Relaxed structures: KLi2BN2

In KLi2BN2, every K atom was replaced by Na or Rb. Each began in the structure of KLi2BN2, and the atoms and the lattice relaxed within its symmetry.

KLi2BN2 (I4/mmm), relaxed in r2SCAN (VASP):
{"group": "I4/mmm", "cell": {"a": 3.913, "c": 9.108}, "sites": [["B", "2b", 0, 0, 0.5], ["K", "2a", 0, 0, 0], ["Li", "4d", 0, 0.5, 0.25], ["N", "4e", 0, 0, 0.353]]}

KLi2BN2 (I4/mmm), relaxed in PBEsol (Quantum ESPRESSO):
{"group": "I4/mmm", "cell": {"a": 3.887, "c": 9.13}, "sites": [["B", "2b", 0, 0, 0.5], ["K", "2a", 0, 0, 0], ["Li", "4d", 0, 0.5, 0.25], ["N", "4e", 0, 0, 0.3525]]}

KLi2BN2 (I4/mmm), relaxed in optB88-vdW (SIESTA):
{"group": "I4/mmm", "cell": {"a": 3.93, "c": 9.26}, "sites": [["B", "2b", 0, 0, 0.5], ["K", "2a", 0, 0, 0], ["Li", "4d", 0, 0.5, 0.25], ["N", "4e", 0, 0, 0.3528]]}

NaLi2BN2 (I4/mmm), unstable to distortion according to a learned potential, relaxed in PBEsol (Quantum ESPRESSO):
{"group": "I4/mmm", "cell": {"a": 3.619, "c": 9.516}, "sites": [["B", "2b", 0, 0, 0.5], ["Li", "4d", 0, 0.5, 0.25], ["N", "4e", 0, 0, 0.3588], ["Na", "2a", 0, 0, 0]]}

NaLi2BN2 (I4/mmm), unstable to distortion according to a learned potential, relaxed in optB88-vdW (SIESTA):
{"group": "I4/mmm", "cell": {"a": 3.649, "c": 9.61}, "sites": [["B", "2b", 0, 0, 0.5], ["Li", "4d", 0, 0.5, 0.25], ["N", "4e", 0, 0, 0.3586], ["Na", "2a", 0, 0, 0]]}

RbLi2BN2 (I4/mmm), relaxed in PBEsol (Quantum ESPRESSO):
{"group": "I4/mmm", "cell": {"a": 4.023, "c": 9.057}, "sites": [["B", "2b", 0, 0, 0.5], ["Li", "4d", 0, 0.5, 0.25], ["N", "4e", 0, 0, 0.351], ["Rb", "2a", 0, 0, 0]]}

RbLi2BN2 (I4/mmm), relaxed in optB88-vdW (SIESTA):
{"group": "I4/mmm", "cell": {"a": 4.079, "c": 9.186}, "sites": [["B", "2b", 0, 0, 0.5], ["Li", "4d", 0, 0.5, 0.25], ["N", "4e", 0, 0, 0.3512], ["Rb", "2a", 0, 0, 0]]}

RbLi2BN2 (I4/mmm), held on the lattice of KLi2BN2, relaxed in r2SCAN (VASP):
{"group": "I4/mmm", "cell": {"a": 3.914, "c": 9.108}, "sites": [["B", "2b", 0, 0, 0.5], ["Li", "4d", 0, 0.5, 0.25], ["N", "4e", 0, 0, 0.3532], ["Rb", "2a", 0, 0, 0]]}

RbLi2BN2 (I4/mmm), held on the lattice of KLi2BN2, relaxed in PBEsol (Quantum ESPRESSO):
{"group": "I4/mmm", "cell": {"a": 3.887, "c": 9.13}, "sites": [["B", "2b", 0, 0, 0.5], ["Li", "4d", 0, 0.5, 0.25], ["N", "4e", 0, 0, 0.3527], ["Rb", "2a", 0, 0, 0]]}

RbLi2BN2 (I4/mmm), held on the lattice of KLi2BN2, relaxed in optB88-vdW (SIESTA):
{"group": "I4/mmm", "cell": {"a": 3.93, "c": 9.26}, "sites": [["B", "2b", 0, 0, 0.5], ["Li", "4d", 0, 0.5, 0.25], ["N", "4e", 0, 0, 0.353], ["Rb", "2a", 0, 0, 0]]}
